Relaxed point defects in Hf3ZrO8 (P-1)

Each is one defect in a periodic cell, named by the atoms that it adds and removes. Nearby atoms may have rearranged, and its site needn't be the most stable one. Unless it was free, the lattice is the bulk crystal's, which may come from another functional.

Mo in place of one Zr atom (Hf24MoO64Zr7, charge +2), loosely relaxed in HSE06:
96
Lattice="1.7794 10.4583 -0.0022 -9.3587 5.2644 0.0025 -0.8717 -5.2199 10.3862" pbc="T T T"
Hf -0.445 4.116 0.224
Hf -5.564 4.161 0.21
Hf -4.667 9.419 0.178
Hf 0.435 9.36 0.194
O -2.088 0.78 0.888
O -6.319 6.045 0.906
O -1.146 5.999 0.902
O -5.436 11.252 0.903
O -7.822 12.92 1.246
O -4.454 2.504 1.251
O -9.142 5.126 1.316
O -4.002 5.14 1.332
O -8.639 7.746 1.301
O -3.677 7.759 1.258
O -3.126 10.361 1.327
O -8.182 10.221 1.488
O -6.763 3.412 1.688
O -1.627 3.373 1.687
O -0.753 8.627 1.694
O -6.05 8.7 1.779
Hf -0.897 1.511 2.339
Hf -5.122 6.742 2.387
Hf -0.022 6.781 2.393
Hf -4.238 12.014 2.376
Zr -8.456 3.742 2.811
Zr -3.328 3.712 2.81
Zr -2.452 8.969 2.817
Mo -7.543 8.99 2.856
O -6.889 7.166 3.434
O -2.555 1.838 3.506
O -1.722 7.068 3.482
O -5.943 12.298 3.5
O 0.336 2.861 3.845
O 0.713 5.341 3.844
O -0.218 0.183 3.871
O -4.906 2.749 3.933
O -4.472 5.384 3.857
O -4.068 7.985 3.925
O 1.086 7.979 3.941
O -3.592 10.603 3.866
O -6.454 9.63 4.166
O -7.246 4.506 4.279
O -2.129 4.467 4.3
O -1.259 9.694 4.311
Hf -3.775 1.117 4.971
Hf -8.013 6.341 5.001
Hf -2.893 6.331 4.974
Hf -7.153 11.643 4.998
Hf -1.338 -1.053 5.423
Hf -5.559 4.161 5.411
Hf -0.449 4.176 5.43
Hf -4.614 9.381 5.43
O -7.227 0.767 6.034
O -2.082 0.808 6.086
O -6.306 6.05 6.052
O -1.174 6.038 6.06
O -4.433 2.52 6.447
O -8.684 7.78 6.401
O -3.525 7.765 6.435
O -4.888 -0.112 6.524
O -9.546 2.556 6.452
O -3.991 5.131 6.525
O -9.107 5.156 6.542
O -8.21 10.384 6.503
O -5.882 8.658 6.833
O -2.506 -1.789 6.913
O -6.765 3.436 6.882
O -1.628 3.433 6.9
Zr -6.016 1.546 7.562
Zr -0.881 1.54 7.584
Zr -5.103 6.786 7.558
Zr 0.006 6.769 7.583
Hf -4.2 -1.499 8.027
Hf -8.448 3.739 8.022
Hf -3.329 3.717 8.01
Hf -7.553 8.991 7.999
O -7.715 1.867 8.678
O -2.583 1.853 8.7
O -6.816 7.107 8.67
O -1.703 7.084 8.682
O 0.691 5.35 9.048
O -5.309 0.146 9.064
O -0.185 0.124 9.113
O -4.888 2.765 9.129
O 0.256 2.761 9.109
O -4.466 5.358 9.076
O -4.002 7.998 9.119
O -0.649 -2.485 9.151
O -3.006 -0.766 9.513
O -7.248 4.472 9.509
O -2.136 4.467 9.487
O -6.343 9.717 9.469
Hf -7.963 6.374 10.141
Hf -8.884 1.117 10.173
Hf -3.764 1.105 10.175
Hf -2.881 6.338 10.171

Mo in place of one Zr atom (Hf24MoO64Zr7, charge +1, atomic moments summing to 0.9 μB), loosely relaxed in HSE06:
96
Lattice="1.7794 10.4583 -0.0022 -9.3587 5.2644 0.0025 -0.8717 -5.2199 10.3862" pbc="T T T"
Hf -0.419 4.132 0.237
Hf -5.565 4.161 0.211
Hf -4.691 9.403 0.199
Hf 0.441 9.369 0.202
O -2.087 0.785 0.894
O -6.325 6.037 0.909
O -1.165 6.007 0.897
O -5.426 11.261 0.89
O -7.806 12.956 1.248
O -4.453 2.5 1.251
O -9.135 5.142 1.321
O -4.006 5.135 1.324
O -3.64 7.745 1.254
O -8.654 7.757 1.288
O -3.125 10.354 1.322
O -8.171 10.304 1.388
O -6.758 3.411 1.688
O -1.627 3.386 1.689
O -0.743 8.619 1.688
O -6.004 8.68 1.707
Hf -0.886 1.529 2.356
Hf -5.125 6.77 2.373
Hf 0.006 6.753 2.372
Hf -4.234 12.007 2.371
Zr -8.455 3.74 2.809
Zr -3.33 3.717 2.808
Zr -2.439 8.955 2.809
Mo -7.538 8.96 2.868
O -2.568 1.834 3.499
O -1.701 7.054 3.477
O -6.858 7.167 3.465
O -5.932 12.304 3.496
O 0.704 5.313 3.826
O -4.471 5.39 3.849
O -0.225 0.154 3.868
O -4.908 2.751 3.932
O 0.29 2.79 3.881
O -4.041 7.983 3.924
O 1.093 7.958 3.937
O -3.582 10.604 3.861
O -6.439 9.669 4.227
O -7.244 4.511 4.273
O -2.137 4.459 4.304
O -1.252 9.688 4.305
Hf -3.776 1.11 4.97
Hf -8.019 6.35 4.99
Hf -2.889 6.333 4.965
Hf -7.141 11.607 4.977
Hf -1.332 -1.068 5.415
Hf -5.557 4.168 5.405
Hf -0.44 4.159 5.414
Hf -4.639 9.382 5.415
O -7.217 0.783 6.045
O -2.079 0.8 6.08
O -6.31 6.05 6.059
O -1.172 6.033 6.054
O -9.546 2.545 6.449
O -4.428 2.52 6.445
O -8.676 7.773 6.422
O -3.532 7.759 6.433
O -4.886 -0.113 6.519
O -9.107 5.149 6.527
O -3.991 5.127 6.518
O -8.217 10.375 6.508
O -2.509 -1.797 6.903
O -6.764 3.433 6.869
O -1.627 3.432 6.895
O -5.877 8.666 6.851
Zr -6.01 1.547 7.558
Zr -0.882 1.538 7.578
Zr -5.11 6.784 7.563
Zr 0.01 6.764 7.572
Hf -4.199 -1.499 8.024
Hf -8.447 3.742 8.012
Hf -3.329 3.723 8.01
Hf -7.553 8.982 8.007
O -7.706 1.874 8.682
O -2.585 1.857 8.693
O -6.816 7.112 8.679
O -1.7 7.082 8.678
O -0.642 -2.48 9.147
O -5.313 0.145 9.059
O -0.192 0.126 9.082
O -4.888 2.77 9.128
O 0.248 2.759 9.118
O -4.449 5.364 9.064
O 0.694 5.355 9.052
O -3.996 8.002 9.122
O -3 -0.764 9.502
O -7.234 4.491 9.467
O -2.127 4.468 9.484
O -6.345 9.723 9.472
Hf -8.886 1.129 10.173
Hf -3.762 1.101 10.169
Hf -2.879 6.336 10.168
Hf -7.986 6.358 10.163

Mo in place of one Zr atom (Hf24MoO64Zr7, charge -2), loosely relaxed in HSE06:
96
Lattice="1.7794 10.4583 -0.0022 -9.3587 5.2644 0.0025 -0.8717 -5.2199 10.3862" pbc="T T T"
Hf -5.564 4.177 0.224
Hf -4.706 9.386 0.25
Hf 0.455 9.387 0.23
Hf -0.393 4.152 0.284
O -2.097 0.773 0.902
O -1.228 6 0.943
O -6.33 6.052 0.897
O -5.406 11.294 0.871
O -8.717 7.748 1.199
O -4.461 2.498 1.253
O -4.02 5.132 1.33
O -9.122 5.165 1.332
O -3.56 7.729 1.261
O -3.113 10.354 1.328
O -8.223 10.472 1.262
O -7.774 13.016 1.26
O -6.736 3.434 1.71
O -1.674 3.38 1.685
O -0.732 8.613 1.695
O -5.862 8.673 1.707
Hf -0.864 1.561 2.386
Hf 0.031 6.735 2.379
Hf -5.168 6.838 2.39
Hf -4.225 12.004 2.369
Zr -8.453 3.747 2.823
Zr -3.34 3.726 2.821
Zr -2.437 8.94 2.82
Mo -7.697 8.924 2.85
O -2.634 1.802 3.459
O -6.856 7.076 3.506
O -1.694 7.053 3.49
O -5.906 12.323 3.484
O -0.229 0.086 3.858
O -4.924 2.763 3.948
O -4.473 5.398 3.872
O 0.578 5.381 3.909
O 1.109 7.945 3.915
O -4.014 7.987 3.945
O -3.552 10.616 3.863
O 0.012 2.615 3.984
O -7.256 4.488 4.319
O -2.152 4.45 4.316
O -1.241 9.671 4.317
O -6.34 9.719 4.37
Hf -7.1 11.522 4.924
Hf -3.773 1.104 4.974
Hf -2.881 6.333 4.975
Hf -8.023 6.379 4.965
Hf -1.301 -1.092 5.402
Hf -0.378 4.138 5.36
Hf -5.553 4.191 5.413
Hf -4.687 9.416 5.404
O -7.173 0.848 6.084
O -2.065 0.795 6.068
O -1.186 6.028 6.083
O -6.303 6.067 6.081
O -9.537 2.541 6.432
O -4.852 -0.089 6.543
O -4.406 2.531 6.45
O -9.107 5.144 6.519
O -3.982 5.124 6.525
O -3.519 7.746 6.455
O -8.627 7.777 6.471
O -8.202 10.371 6.534
O -2.503 -1.796 6.897
O -1.609 3.431 6.898
O -6.733 3.462 6.904
O -5.83 8.699 6.939
Zr 0.025 6.762 7.547
Zr -0.874 1.545 7.56
Zr -5.983 1.563 7.573
Zr -5.101 6.791 7.573
Hf -4.194 -1.494 8.024
Hf -3.308 3.732 8.013
Hf -8.45 3.753 8.009
Hf -7.547 8.976 8.017
O -7.699 1.881 8.684
O -2.578 1.857 8.695
O -6.81 7.111 8.682
O -1.685 7.086 8.686
O -0.199 0.135 9.038
O -0.638 -2.459 9.116
O -5.321 0.152 9.071
O -4.872 2.782 9.14
O 0.244 2.76 9.143
O -4.411 5.386 9.051
O 0.691 5.363 9.06
O -3.978 8.018 9.141
O -2.997 -0.758 9.5
O -7.245 4.493 9.479
O -2.11 4.464 9.49
O -6.356 9.719 9.502
Hf -8.897 1.149 10.166
Hf -3.762 1.099 10.186
Hf -2.869 6.339 10.172
Hf -8.013 6.361 10.185

Sb in place of one Hf atom (Hf23O64SbZr8, charge +1), loosely relaxed in r2SCAN:
96
Lattice="1.7794 10.4583 -0.0022 -9.3587 5.2644 0.0025 -0.8717 -5.2199 10.3862" pbc="T T T"
Hf -0.459 4.13 0.217
Hf -5.574 4.163 0.211
Hf -4.638 9.361 0.215
Hf 0.432 9.389 0.186
O -2.096 0.806 0.883
O -6.328 6.038 0.901
O -1.188 6.007 0.894
O -5.447 11.271 0.877
O -3.537 7.727 1.249
O -7.764 12.915 1.152
O -4.449 2.501 1.254
O -9.143 5.133 1.327
O -4.005 5.133 1.32
O -8.686 7.748 1.252
O -8.177 10.393 1.279
O -3.147 10.365 1.326
O -6.75 3.416 1.698
O -1.618 3.406 1.705
O -5.845 8.644 1.694
O -0.69 8.636 1.711
Hf -0.894 1.518 2.376
Hf -5.116 6.766 2.373
Hf -0.013 6.754 2.373
Hf -4.227 12.013 2.392
Zr -8.446 3.749 2.824
Zr -3.343 3.722 2.812
Zr -7.557 8.95 2.816
Zr -2.444 8.953 2.821
O -2.601 1.812 3.479
O -1.706 7.041 3.472
O -6.819 7.061 3.492
O -5.938 12.288 3.478
O 0.653 5.347 3.83
O -0.233 0.131 3.87
O -4.94 2.741 3.933
O 0.2 2.723 3.932
O -4.478 5.371 3.865
O -4.031 7.975 3.94
O 1.093 7.957 3.904
O -3.585 10.598 3.866
O -2.148 4.448 4.314
O -7.268 4.467 4.319
O -6.38 9.687 4.322
O -1.25 9.675 4.312
Hf -3.786 1.102 4.974
Hf -2.898 6.334 4.973
Hf -8.021 6.36 4.979
Hf -7.131 11.576 4.965
Hf -1.321 -1.075 5.402
Hf -5.555 4.168 5.412
Hf -0.435 4.152 5.396
Hf -4.678 9.385 5.423
O -7.212 0.812 6.079
O -2.075 0.811 6.063
O -6.323 6.043 6.093
O -1.183 6.044 6.052
O -4.417 2.527 6.443
O -9.532 2.553 6.433
O -8.649 7.783 6.441
O -4.876 -0.109 6.521
O -3.985 5.133 6.524
O -9.118 5.15 6.545
O -3.541 7.746 6.455
O -8.22 10.382 6.513
O -2.517 -1.785 6.891
O -6.746 3.452 6.902
O -1.626 3.451 6.895
O -5.878 8.657 6.923
Zr -6 1.541 7.567
Zr -0.88 1.558 7.557
Zr -5.116 6.768 7.58
Zr 0.005 6.774 7.553
Hf -4.22 -1.502 8.006
Hf -8.446 3.74 7.987
Hf -3.33 3.731 8.003
Hf -7.586 9.001 8.015
O -7.709 1.891 8.697
O -2.595 1.857 8.679
O -1.708 7.083 8.675
O -6.883 7.094 8.756
O -0.654 -2.436 9.116
O -5.324 0.137 9.061
O -0.145 0.194 9.108
O -4.898 2.769 9.133
O 0.21 2.791 9.106
O -4.456 5.365 9.065
O 0.68 5.378 9.054
O -4.01 8 9.132
O -2.997 -0.766 9.477
O -7.25 4.512 9.505
O -2.144 4.468 9.493
O -6.363 9.723 9.484
Hf -8.89 1.136 10.174
Hf -3.764 1.103 10.167
Sb -7.978 6.294 10.207
Hf -2.887 6.355 10.166

Sb in place of one Hf atom (Hf47O128SbZr16, charge -1), loosely relaxed in r2SCAN:
192
Lattice="-8.469 10.4936 0.0014 -10.2303 0.0445 10.3886 10.2664 -0.026 10.3815" pbc="T T T"
O -4.007 5.13 1.324
O -8.234 10.386 1.327
O -1.62 3.408 1.709
O -5.852 8.654 1.707
Hf -0.887 1.526 2.375
Hf -5.124 6.772 2.374
Zr -3.337 3.726 2.816
Zr -7.573 8.971 2.817
O -2.598 1.808 3.479
O -6.835 7.051 3.474
O -0.237 0.126 3.855
O -4.918 2.75 3.948
O 0.188 2.728 3.928
O -4.476 5.376 3.861
O -9.157 7.992 3.946
O -4.04 7.972 3.939
O -2.145 4.449 4.313
O -7.276 4.457 4.34
O -11.493 9.707 4.336
O -6.372 9.688 4.312
Hf -3.764 1.106 4.994
Hf 1.342 1.088 4.972
Hf -8.018 6.346 4.972
Hf -2.897 6.334 4.976
Hf -0.439 4.145 5.41
Hf -5.564 4.172 5.414
Hf -9.78 9.42 5.424
Hf -4.667 9.396 5.411
O 3.08 0.803 6.029
O -2.054 0.81 6.069
O -1.182 6.043 6.062
O -6.306 6.064 6.059
O -4.42 2.527 6.446
O 0.717 2.519 6.42
O -3.516 7.758 6.444
O -9.105 5.146 6.525
O -3.983 5.13 6.52
O 1.142 5.117 6.516
O -8.65 7.772 6.45
O -13.329 10.391 6.53
O -8.174 10.375 6.488
O -3.078 10.352 6.513
O -1.652 3.438 6.868
O 3.522 3.444 6.89
O -6.743 3.468 6.916
O -10.973 8.707 6.917
O -5.855 8.688 6.897
O -0.72 8.681 6.907
Zr 4.271 1.52 7.548
Zr -0.849 1.534 7.598
Zr -5.999 1.551 7.573
Zr -10.24 6.789 7.578
Zr -5.114 6.781 7.566
Zr 0.019 6.768 7.567
Hf -8.456 3.74 8.015
Hf -3.325 3.724 8.006
Hf 1.789 3.728 8.001
Hf -12.685 8.991 8.017
Hf -7.589 8.953 8.002
Hf -2.427 8.956 8.004
O 2.549 1.844 8.581
O -2.609 1.839 8.665
O -7.724 1.86 8.678
O -11.967 7.098 8.674
O -6.839 7.074 8.667
O -1.697 7.075 8.675
O 0.139 2.899 9.017
O -8.8 10.479 8.957
O -5.349 0.139 9.059
O 4.931 0.091 9.051
O 5.358 2.734 9.132
O -10.022 2.781 9.141
O -4.899 2.772 9.131
O -9.581 5.362 9.059
O -4.459 5.369 9.056
O 0.698 5.401 9.063
O -14.255 8.032 9.136
O -9.138 7.958 9.148
O -3.984 7.983 9.128
O 1.131 8.002 9.129
O 2.987 4.434 9.502
O -12.386 4.485 9.503
O -7.264 4.462 9.505
O -2.149 4.464 9.493
O -6.318 9.642 9.475
O -16.614 9.736 9.505
O -11.527 9.701 9.523
O -1.23 9.682 9.494
Sb 1.498 1.036 10.179
Hf -8.896 1.13 10.176
Hf -3.775 1.112 10.17
Hf 6.477 1.071 10.172
Hf -8.018 6.347 10.172
Hf -2.881 6.327 10.163
Hf 2.246 6.336 10.171
Hf -13.136 6.372 10.175
Hf 4.689 4.13 10.597
Hf -10.679 4.181 10.6
Hf -5.554 4.17 10.596
Hf -0.426 4.156 10.597
Hf -14.907 9.434 10.601
Hf -9.786 9.413 10.594
Hf -4.597 9.353 10.612
Hf 0.472 9.388 10.597
O -7.195 0.825 11.274
O -2.081 0.813 11.258
O 3.222 0.754 11.257
O 8.192 0.78 11.262
O -1.181 6.041 11.274
O 3.955 6.019 11.267
O -11.433 6.065 11.273
O -6.308 6.059 11.27
O -9.556 2.527 11.638
O -4.45 2.507 11.633
O 5.828 2.475 11.639
O -8.669 7.733 11.643
O -3.531 7.729 11.639
O 1.594 7.741 11.631
O -13.791 7.77 11.639
O -9.122 5.15 11.708
O -4.004 5.148 11.707
O 1.152 5.173 11.704
O -3.025 10.345 11.723
O -13.355 10.405 11.713
O 0.595 2.649 11.77
O -8.333 10.327 11.82
O -1.694 3.416 12.045
O -6.732 3.44 12.093
O 3.521 3.396 12.095
O -0.696 8.65 12.099
O -10.979 8.665 12.088
O -5.832 8.672 12.094
Hf -0.886 1.545 12.753
Hf 4.285 1.531 12.791
Hf -6.001 1.552 12.761
Hf -10.239 6.797 12.755
Hf -5.115 6.783 12.756
Hf 0.028 6.77 12.751
Zr -8.45 3.749 13.202
Zr -3.336 3.732 13.194
Zr 1.777 3.719 13.186
Zr -12.679 8.994 13.2
Zr -7.567 8.975 13.219
Zr -2.415 8.958 13.215
O 2.537 1.791 13.843
O -7.713 1.837 13.852
O -2.59 1.822 13.866
O -1.682 7.043 13.863
O -11.944 7.081 13.868
O -6.819 7.054 13.862
O -5.34 0.152 14.244
O -9.582 5.402 14.246
O -4.458 5.391 14.245
O 0.663 5.366 14.244
O 4.917 0.123 14.258
O -0.223 0.152 14.293
O -4.926 2.751 14.325
O -9.152 7.999 14.329
O -4.018 7.985 14.324
O 0.209 2.735 14.369
O -2.135 4.45 14.71
O -7.257 4.47 14.708
O -11.481 9.715 14.707
O -6.361 9.698 14.717
Hf -3.766 1.112 15.354
Hf 1.356 1.105 15.361
Hf -2.876 6.342 15.355
Hf -8.005 6.359 15.358
Hf -5.537 4.181 15.791
Hf -0.419 4.158 15.801
Hf -9.765 9.435 15.797
Hf -4.645 9.409 15.796
O 3.079 0.809 16.443
O -6.286 6.079 16.44
O -1.166 6.053 16.445
O -2.056 0.824 16.453
O -4.376 2.543 16.822
O -8.62 7.791 16.83
O -3.504 7.766 16.827
O 0.734 2.519 16.85
O -3.958 5.141 16.907
O -8.19 10.389 16.923
O -1.598 3.457 17.3
O -5.826 8.708 17.296
Zr -0.859 1.541 17.958
Zr -5.092 6.789 17.951
Hf -3.311 3.738 18.396
Hf -7.537 8.99 18.397
O -2.582 1.854 19.063
O -6.81 7.103 19.056
O -0.19 0.136 19.449
O -4.43 5.375 19.444

Sb in place of one Hf atom (Hf47O128SbZr16, atomic moments summing to 0.9 μB), relaxed in r2SCAN:
192
Lattice="-8.469 10.4936 0.0014 -10.2303 0.0445 10.3886 10.2664 -0.026 10.3815" pbc="T T T"
O -4.007 5.133 1.323
O -8.239 10.383 1.325
O -1.618 3.41 1.705
O -5.852 8.656 1.707
Hf -0.888 1.528 2.372
Hf -5.124 6.774 2.374
Zr -3.336 3.727 2.812
Zr -7.574 8.972 2.817
O -2.599 1.811 3.477
O -6.832 7.057 3.478
O -0.237 0.13 3.86
O -4.927 2.747 3.94
O 0.194 2.728 3.93
O -4.473 5.376 3.861
O -9.161 7.993 3.943
O -4.039 7.974 3.94
O -2.145 4.448 4.314
O -7.269 4.461 4.326
O -11.498 9.71 4.33
O -6.377 9.69 4.321
Hf -3.774 1.108 4.983
Hf 1.342 1.09 4.971
Hf -2.894 6.336 4.973
Hf -8.019 6.351 4.972
Hf -0.435 4.15 5.405
Hf -5.558 4.171 5.413
Hf -9.786 9.419 5.416
Hf -4.666 9.399 5.41
O -2.064 0.814 6.064
O 3.062 0.797 6.056
O -1.181 6.045 6.06
O -6.306 6.062 6.063
O -4.415 2.529 6.444
O 0.714 2.518 6.428
O -3.521 7.76 6.446
O -9.102 5.146 6.523
O -3.981 5.131 6.52
O 1.142 5.116 6.519
O -8.643 7.777 6.45
O -13.333 10.392 6.528
O -8.2 10.375 6.515
O -3.084 10.357 6.52
O -1.637 3.444 6.883
O 3.507 3.42 6.907
O -6.742 3.466 6.908
O -10.974 8.708 6.91
O -5.851 8.694 6.909
O -0.725 8.681 6.904
Zr -0.864 1.546 7.577
Zr 4.259 1.512 7.563
Zr -6 1.552 7.571
Zr -10.239 6.793 7.572
Zr -5.111 6.779 7.567
Zr 0.018 6.77 7.565
Hf -8.45 3.746 8.012
Hf -3.328 3.727 8.007
Hf 1.784 3.729 8.008
Hf -12.684 8.992 8.014
Hf -7.574 8.961 7.995
Hf -2.428 8.959 8.006
O -2.601 1.846 8.673
O 2.515 1.828 8.656
O -7.721 1.865 8.678
O -11.958 7.107 8.679
O -6.829 7.096 8.68
O -1.704 7.079 8.673
O -0.229 0.081 9.032
O -5.334 0.14 9.061
O 4.917 0.097 9.061
O 5.355 2.734 9.131
O -10.017 2.79 9.134
O -4.895 2.772 9.133
O 0.174 2.842 9.06
O -9.569 5.382 9.061
O -4.45 5.369 9.057
O 0.691 5.383 9.06
O -14.251 8.036 9.136
O -9.13 8.004 9.135
O -3.997 7.994 9.133
O 1.126 7.996 9.13
O 2.99 4.441 9.497
O -12.379 4.49 9.499
O -7.255 4.473 9.498
O -2.14 4.463 9.493
O -16.611 9.741 9.5
O -11.495 9.715 9.503
O -6.343 9.688 9.501
O -1.24 9.685 9.497
Sb 1.431 1.025 10.196
Hf -8.895 1.131 10.173
Hf -3.77 1.112 10.17
Hf 6.479 1.077 10.169
Hf -2.879 6.334 10.165
Hf 2.246 6.333 10.17
Hf -13.133 6.375 10.174
Hf -8.008 6.355 10.173
Hf 4.694 4.135 10.594
Hf -10.674 4.187 10.599
Hf -5.551 4.17 10.597
Hf -0.425 4.159 10.586
Hf -14.907 9.436 10.602
Hf -9.789 9.41 10.598
Hf -4.607 9.361 10.609
Hf 0.467 9.386 10.597
O -7.192 0.827 11.274
O -2.065 0.804 11.269
O 3.125 0.767 11.266
O 8.182 0.777 11.268
O -1.179 6.043 11.269
O 3.949 6.019 11.271
O -11.428 6.071 11.274
O -6.303 6.056 11.274
O -9.554 2.529 11.637
O -4.431 2.509 11.636
O 5.823 2.475 11.635
O -3.529 7.735 11.637
O 1.587 7.73 11.634
O -13.788 7.774 11.639
O -8.664 7.751 11.638
O 0.671 2.54 11.663
O -3.992 5.144 11.708
O 1.142 5.141 11.708
O -9.114 5.158 11.709
O -13.347 10.406 11.712
O -8.23 10.371 11.737
O -3.083 10.363 11.715
O -6.725 3.437 12.093
O -1.619 3.419 12.08
O 3.523 3.394 12.089
O -10.964 8.677 12.093
O -5.827 8.665 12.089
O -0.707 8.651 12.094
Hf -0.879 1.542 12.757
Hf 4.273 1.532 12.783
Hf -5.996 1.554 12.759
Hf -10.232 6.798 12.759
Hf -5.106 6.779 12.759
Hf 0.021 6.768 12.753
Zr -8.447 3.749 13.2
Zr -3.325 3.733 13.199
Zr 1.798 3.721 13.193
Zr -12.681 8.995 13.203
Zr -7.551 8.968 13.212
Zr -2.421 8.959 13.211
O -7.705 1.837 13.862
O -2.582 1.821 13.863
O 2.544 1.796 13.851
O -1.686 7.048 13.865
O -11.94 7.084 13.865
O -6.812 7.059 13.866
O -5.343 0.155 14.248
O -9.579 5.402 14.247
O -4.457 5.385 14.247
O 0.669 5.369 14.244
O -0.218 0.139 14.253
O 4.911 0.123 14.252
O 0.216 2.738 14.33
O -4.913 2.753 14.327
O -9.144 7.999 14.327
O -4.018 7.984 14.324
O -7.255 4.468 14.711
O -2.127 4.452 14.707
O -11.483 9.718 14.707
O -6.359 9.698 14.709
Hf -3.765 1.115 15.357
Hf 1.359 1.099 15.356
Hf -2.878 6.341 15.358
Hf -8.003 6.359 15.362
Hf -5.542 4.174 15.8
Hf -0.413 4.159 15.795
Hf -9.768 9.429 15.795
Hf -4.645 9.407 15.798
O -2.051 0.824 16.447
O 3.075 0.807 16.443
O -1.164 6.049 16.447
O -6.289 6.066 16.45
O -4.392 2.535 16.832
O 0.732 2.521 16.83
O -8.624 7.79 16.83
O -3.503 7.766 16.829
O -3.961 5.135 16.908
O -8.191 10.388 16.909
O -1.599 3.455 17.292
O -5.831 8.704 17.292
Zr -0.857 1.544 17.954
Zr -5.091 6.79 17.954
Hf -3.308 3.738 18.397
Hf -7.54 8.99 18.396
O -2.58 1.855 19.062
O -6.81 7.107 19.062
O -0.19 0.136 19.445
O -4.427 5.377 19.445

Sb in place of one Hf atom (Hf23O64SbZr8, charge +1), loosely relaxed in HSE06:
96
Lattice="1.7794 10.4583 -0.0022 -9.3587 5.2644 0.0025 -0.8717 -5.2199 10.3862" pbc="T T T"
Hf -0.461 4.127 0.224
Hf -5.579 4.161 0.215
Hf -4.61 9.336 0.232
Hf 0.424 9.394 0.156
O -2.101 0.8 0.881
O -6.329 6.023 0.916
O -1.191 5.985 0.909
O -5.436 11.225 0.918
O -7.786 12.88 1.059
O -4.456 2.498 1.258
O -9.154 5.113 1.332
O -4.01 5.125 1.324
O -8.695 7.737 1.25
O -3.533 7.717 1.254
O -8.167 10.363 1.291
O -3.134 10.356 1.336
O -6.754 3.396 1.694
O -1.627 3.387 1.693
O -5.842 8.622 1.696
O -0.684 8.623 1.696
Hf -0.899 1.509 2.368
Hf -5.11 6.761 2.376
Hf -0.013 6.76 2.364
Hf -4.212 12.01 2.406
Zr -3.335 3.718 2.813
Zr -8.429 3.754 2.83
Zr -7.548 8.938 2.828
Zr -2.427 8.95 2.829
O -2.593 1.824 3.485
O -6.805 7.069 3.509
O -1.689 7.058 3.481
O -5.925 12.301 3.488
O 0.668 5.351 3.829
O -0.219 0.136 3.877
O -4.921 2.744 3.935
O 0.213 2.729 3.92
O -4.47 5.372 3.871
O -4.008 7.976 3.943
O 1.114 7.963 3.88
O -3.567 10.596 3.874
O -7.26 4.479 4.308
O -2.14 4.47 4.289
O -6.373 9.694 4.316
O -1.235 9.688 4.3
Hf -3.773 1.101 4.981
Hf -2.898 6.334 4.974
Hf -8.023 6.365 4.979
Hf -7.127 11.574 4.959
Hf -1.319 -1.061 5.408
Hf -5.554 4.169 5.416
Hf -0.441 4.156 5.393
Hf -4.684 9.378 5.434
O -7.221 0.793 6.094
O -2.076 0.798 6.076
O -6.343 6.025 6.119
O -1.194 6.035 6.065
O -4.438 2.519 6.446
O -9.544 2.559 6.423
O -8.664 7.792 6.418
O -4.888 -0.116 6.523
O -4.004 5.134 6.527
O -3.566 7.738 6.464
O -8.238 10.391 6.516
O -9.126 5.156 6.56
O -1.67 3.431 6.844
O -2.53 -1.798 6.877
O -6.753 3.432 6.892
O -5.897 8.63 6.923
Zr 0.002 6.788 7.547
Zr -6.005 1.536 7.566
Zr -0.869 1.593 7.568
Zr -5.142 6.772 7.587
Hf -4.221 -1.507 8.008
Hf -8.436 3.745 7.984
Hf -3.334 3.727 7.998
Hf -7.607 9.022 8.024
O -7.704 1.894 8.694
O -2.587 1.87 8.688
O -1.701 7.098 8.682
O -6.936 7.103 8.802
O 0.114 2.934 8.98
O -0.639 -2.397 9.105
O -5.315 0.135 9.062
O -0.107 0.251 9.134
O -4.888 2.76 9.132
O -4.47 5.37 9.069
O 0.703 5.432 9.062
O -4.011 7.998 9.133
O -2.986 -0.756 9.466
O -7.232 4.481 9.519
O -2.163 4.49 9.48
O -6.361 9.734 9.482
Hf -8.877 1.143 10.174
Hf -3.756 1.095 10.16
Hf -2.89 6.355 10.161
Sb -7.94 6.22 10.251
